Relaxed surfaces of ZrSb3Y3Ca4Se4KCl (P4/nmm)

Miller indices refer to the conventional cell with roughly a = 4.2 Å, c = 49.6 Å. A slab's termination, or an adsorbate's site, needn't be the most stable one. Unless it was free, the lattice is the bulk crystal's, which may come from another functional.

A (001) slab (8 Ca, 2 Cl, 2 K, 6 Sb, 8 Se, 6 Y and 2 Zr atoms), relaxed in RPBE:
34
Lattice="4.3673 0 0 0 4.3673 0 0 0 63.9994" pbc="T T F"
K 1.092 1.092 7.819
Cl 3.275 3.275 7.93
Se 1.092 1.092 11.053
Ca 3.275 3.275 11.066
Ca 1.092 1.092 14.028
Se 3.275 3.275 14.033
Se 1.092 1.092 17.02
Ca 3.275 3.275 17.03
Ca 1.092 1.092 20.002
Se 3.275 3.275 20.034
Y 3.275 3.275 23.024
Sb 1.092 1.092 23.153
Sb 3.275 3.275 26.175
Y 1.092 1.092 26.276
Y 3.275 3.275 29.189
Sb 1.092 1.092 29.792
Zr 3.275 1.092 32
Zr 1.092 3.275 32
Sb 3.275 3.275 34.207
Y 1.092 1.092 34.81
Y 3.275 3.275 37.723
Sb 1.092 1.092 37.824
Sb 3.275 3.275 40.847
Y 1.092 1.092 40.976
Se 1.092 1.092 43.965
Ca 3.275 3.275 43.998
Ca 1.092 1.092 46.97
Se 3.275 3.275 46.979
Se 1.092 1.092 49.966
Ca 3.275 3.275 49.972
Ca 1.092 1.092 52.934
Se 3.275 3.275 52.946
Cl 1.092 1.092 56.07
K 3.275 3.275 56.181

A (001) slab with OH added as an adsorbate (16 Ca, 4 Cl, 1 H, 4 K, 1 O, 12 Sb, 16 Se, 12 Y and 4 Zr atoms), relaxed in RPBE with the first 36 atoms held:
70
Lattice="4.3673 4.3673 0 -4.3673 4.3673 0 0 0 63.9994" pbc="T T F"
K 1.092 1.092 6.569
K 1.092 5.459 6.569
Cl -1.092 3.275 6.68
Cl 3.275 3.275 6.68
Se 1.092 1.092 9.803
Ca -1.092 3.275 9.816
Ca 3.275 3.275 9.816
Se 1.092 5.459 9.803
Ca 1.092 1.092 12.778
Se -1.092 3.275 12.783
Se 3.275 3.275 12.783
Ca 1.092 5.459 12.778
Se 1.092 1.092 15.77
Ca -1.092 3.275 15.78
Ca 3.275 3.275 15.78
Se 1.092 5.459 15.77
Ca 1.092 1.092 18.752
Se -1.092 3.275 18.784
Se 3.275 3.275 18.784
Ca 1.092 5.459 18.752
Y -1.092 3.275 21.774
Y 3.275 3.275 21.774
Sb 1.092 1.092 21.903
Sb 1.092 5.459 21.903
Sb -1.092 3.275 24.925
Sb 3.275 3.275 24.925
Y 1.092 1.092 25.026
Y 1.092 5.459 25.026
Y -1.092 3.275 27.939
Y 3.275 3.275 27.939
Sb 1.092 1.092 28.542
Sb 1.092 5.459 28.542
Zr -1.092 1.092 30.75
Zr -3.275 3.275 30.75
Zr 1.092 3.275 30.75
Zr -1.092 5.459 30.75
Sb -1.092 3.275 32.951
Sb 3.275 3.275 32.951
Y 1.092 1.091 33.561
Y 1.092 5.459 33.561
Y -1.092 3.27 36.548
Y -1.092 7.638 36.548
Sb -3.275 5.454 36.578
Sb 1.092 5.454 36.578
Sb -1.092 3.267 39.612
Sb -1.092 7.634 39.612
Y -3.275 5.451 39.839
Y 1.092 5.45 39.839
Se -3.275 5.449 42.693
Se 1.092 5.448 42.693
Ca -1.092 3.265 42.883
Ca -1.091 7.632 42.883
Se -1.094 3.262 45.746
Se -1.09 7.629 45.746
Ca -3.275 5.447 45.943
Ca 1.092 5.443 45.943
Se -3.275 5.449 48.794
Se 1.092 5.437 48.794
Ca -1.099 3.259 48.968
Ca -1.085 7.627 48.968
Se -1.115 3.257 51.815
Se -1.069 7.625 51.815
Ca 1.092 1.099 52.047
Ca 1.092 5.415 52.047
Cl 1.092 1.218 54.748
Cl 1.092 5.289 54.747
K -1.3 3.253 55.784
K -0.884 7.62 55.784
O 1.092 7.62 57.576
H 1.092 7.63 58.547

A (001) slab with OH added as an adsorbate (16 Ca, 4 Cl, 1 H, 4 K, 1 O, 12 Sb, 16 Se, 12 Y and 4 Zr atoms), relaxed in RPBE with the first 36 atoms held:
70
Lattice="4.3673 4.3673 0 -4.3673 4.3673 0 0 0 63.9994" pbc="T T F"
K 1.092 1.092 6.569
K 1.092 5.459 6.569
Cl -1.092 3.275 6.68
Cl 3.275 3.275 6.68
Se 1.092 1.092 9.803
Ca -1.092 3.275 9.816
Ca 3.275 3.275 9.816
Se 1.092 5.459 9.803
Ca 1.092 1.092 12.778
Se -1.092 3.275 12.783
Se 3.275 3.275 12.783
Ca 1.092 5.459 12.778
Se 1.092 1.092 15.77
Ca -1.092 3.275 15.78
Ca 3.275 3.275 15.78
Se 1.092 5.459 15.77
Ca 1.092 1.092 18.752
Se -1.092 3.275 18.784
Se 3.275 3.275 18.784
Ca 1.092 5.459 18.752
Y -1.092 3.275 21.774
Y 3.275 3.275 21.774
Sb 1.092 1.092 21.903
Sb 1.092 5.459 21.903
Sb -1.092 3.275 24.925
Sb 3.275 3.275 24.925
Y 1.092 1.092 25.026
Y 1.092 5.459 25.026
Y -1.092 3.275 27.939
Y 3.275 3.275 27.939
Sb 1.092 1.092 28.542
Sb 1.092 5.459 28.542
Zr -1.092 1.092 30.75
Zr -3.275 3.275 30.75
Zr 1.092 3.275 30.75
Zr -1.092 5.459 30.75
Sb -1.092 3.275 32.951
Sb 3.275 3.275 32.951
Y 1.092 1.092 33.561
Y 1.092 5.459 33.561
Y -1.093 3.274 36.544
Y 3.274 3.274 36.544
Sb 1.09 1.09 36.578
Sb 1.09 5.458 36.578
Sb -1.095 3.272 39.61
Sb 3.273 3.273 39.61
Y 1.089 1.089 39.836
Y 1.089 5.456 39.837
Se 1.088 1.088 42.692
Se 1.088 5.455 42.692
Ca -1.096 3.271 42.88
Ca 3.272 3.272 42.88
Se -1.098 3.27 45.745
Se 3.271 3.271 45.745
Ca 1.088 1.088 45.931
Ca 1.086 5.453 45.941
Se 1.088 1.088 48.783
Se 1.082 5.45 48.796
Ca -1.102 3.266 48.964
Ca 3.272 3.272 48.959
Se -1.11 3.257 51.815
Se 3.278 3.278 51.808
Ca 1.095 1.095 51.989
Ca 1.071 5.438 52.048
Cl 1.151 1.151 54.673
Cl 1.017 5.384 54.81
K 3.329 3.329 55.606
K -1.215 3.152 55.834
O 0.007 0.007 57.711
H 0.016 0.016 58.683

A (001) slab with O2H added as an adsorbate (16 Ca, 4 Cl, 1 H, 4 K, 2 O, 12 Sb, 16 Se, 12 Y and 4 Zr atoms), relaxed in RPBE with the first 36 atoms held:
71
Lattice="4.3673 4.3673 0 -4.3673 4.3673 0 0 0 63.9994" pbc="T T F"
K 1.092 1.092 6.569
K 1.092 5.459 6.569
Cl -1.092 3.275 6.68
Cl 3.275 3.275 6.68
Se 1.092 1.092 9.803
Ca -1.092 3.275 9.816
Ca 3.275 3.275 9.816
Se 1.092 5.459 9.803
Ca 1.092 1.092 12.778
Se -1.092 3.275 12.783
Se 3.275 3.275 12.783
Ca 1.092 5.459 12.778
Se 1.092 1.092 15.77
Ca -1.092 3.275 15.78
Ca 3.275 3.275 15.78
Se 1.092 5.459 15.77
Ca 1.092 1.092 18.752
Se -1.092 3.275 18.784
Se 3.275 3.275 18.784
Ca 1.092 5.459 18.752
Y -1.092 3.275 21.774
Y 3.275 3.275 21.774
Sb 1.092 1.092 21.903
Sb 1.092 5.459 21.903
Sb -1.092 3.275 24.925
Sb 3.275 3.275 24.925
Y 1.092 1.092 25.026
Y 1.092 5.459 25.026
Y -1.092 3.275 27.939
Y 3.275 3.275 27.939
Sb 1.092 1.092 28.542
Sb 1.092 5.459 28.542
Zr -1.092 1.092 30.75
Zr -3.275 3.275 30.75
Zr 1.092 3.275 30.75
Zr -1.092 5.459 30.75
Sb -1.092 3.275 32.951
Sb 3.275 3.275 32.951
Y 1.092 1.092 33.56
Y 1.092 5.459 33.56
Y -1.093 3.275 36.537
Y 3.275 3.275 36.537
Sb 1.091 1.091 36.576
Sb 1.091 5.458 36.576
Sb -1.093 3.274 39.607
Sb 3.274 3.274 39.607
Y 1.091 1.09 39.826
Y 1.091 5.457 39.826
Se 1.09 1.09 42.69
Se 1.09 5.456 42.69
Ca -1.094 3.273 42.867
Ca -1.093 7.64 42.867
Se -1.096 3.273 45.737
Se -1.092 7.64 45.738
Ca 1.09 1.091 45.912
Ca 1.09 5.454 45.913
Se 1.089 1.095 48.771
Se 1.09 5.449 48.772
Ca -1.101 3.273 48.938
Ca -1.087 7.639 48.94
Se -1.116 3.273 51.793
Se -1.072 7.639 51.794
Ca 1.088 1.114 51.952
Ca 1.09 5.43 51.959
Cl 1.084 1.226 54.697
Cl 1.095 5.32 54.714
K -1.256 3.283 55.497
K -0.917 7.635 55.532
O 1.138 7.493 57.551
O -2.707 4.307 58.149
H -2.68 4.067 59.097

A (001) slab (16 Ca, 4 Cl, 4 K, 12 Sb, 16 Se, 12 Y and 4 Zr atoms), relaxed in RPBE with the first 36 atoms held:
68
Lattice="4.3673 4.3673 0 -4.3673 4.3673 0 0 0 63.9994" pbc="T T F"
K 1.092 1.092 6.569
K 1.092 5.459 6.569
Cl -1.092 3.275 6.68
Cl 3.275 3.275 6.68
Se 1.092 1.092 9.803
Ca -1.092 3.275 9.816
Ca 3.275 3.275 9.816
Se 1.092 5.459 9.803
Ca 1.092 1.092 12.778
Se -1.092 3.275 12.783
Se 3.275 3.275 12.783
Ca 1.092 5.459 12.778
Se 1.092 1.092 15.77
Ca -1.092 3.275 15.78
Ca 3.275 3.275 15.78
Se 1.092 5.459 15.77
Ca 1.092 1.092 18.752
Se -1.092 3.275 18.784
Se 3.275 3.275 18.784
Ca 1.092 5.459 18.752
Y -1.092 3.275 21.774
Y 3.275 3.275 21.774
Sb 1.092 1.092 21.903
Sb 1.092 5.459 21.903
Sb -1.092 3.275 24.925
Sb 3.275 3.275 24.925
Y 1.092 1.092 25.026
Y 1.092 5.459 25.026
Y -1.092 3.275 27.939
Y 3.275 3.275 27.939
Sb 1.092 1.092 28.542
Sb 1.092 5.459 28.542
Zr -1.092 1.092 30.75
Zr -3.275 3.275 30.75
Zr 1.092 3.275 30.75
Zr -1.092 5.459 30.75
Sb -1.092 3.276 32.956
Sb 3.275 3.276 32.956
Y 1.092 1.092 33.555
Y 1.092 5.46 33.554
Y -1.093 3.28 36.466
Y 3.274 3.28 36.466
Sb 1.091 1.096 36.564
Sb 1.091 5.463 36.564
Sb -1.094 3.286 39.586
Sb 3.273 3.286 39.586
Y 1.089 1.101 39.711
Y 1.089 5.469 39.711
Se 1.089 1.103 42.703
Ca -1.095 3.287 42.737
Ca 3.273 3.287 42.738
Se 1.089 5.47 42.703
Ca 1.089 1.103 45.703
Se -1.095 3.286 45.714
Se 3.272 3.286 45.714
Ca 1.089 5.47 45.703
Se 1.088 1.104 48.698
Ca -1.096 3.287 48.705
Ca 3.272 3.287 48.705
Se 1.088 5.471 48.698
Ca 1.088 1.105 51.663
Se -1.096 3.289 51.678
Se 3.272 3.289 51.679
Ca 1.088 5.472 51.663
Cl 1.088 1.106 54.789
Cl 1.087 5.474 54.79
K -1.096 3.29 54.914
K 3.271 3.29 54.916
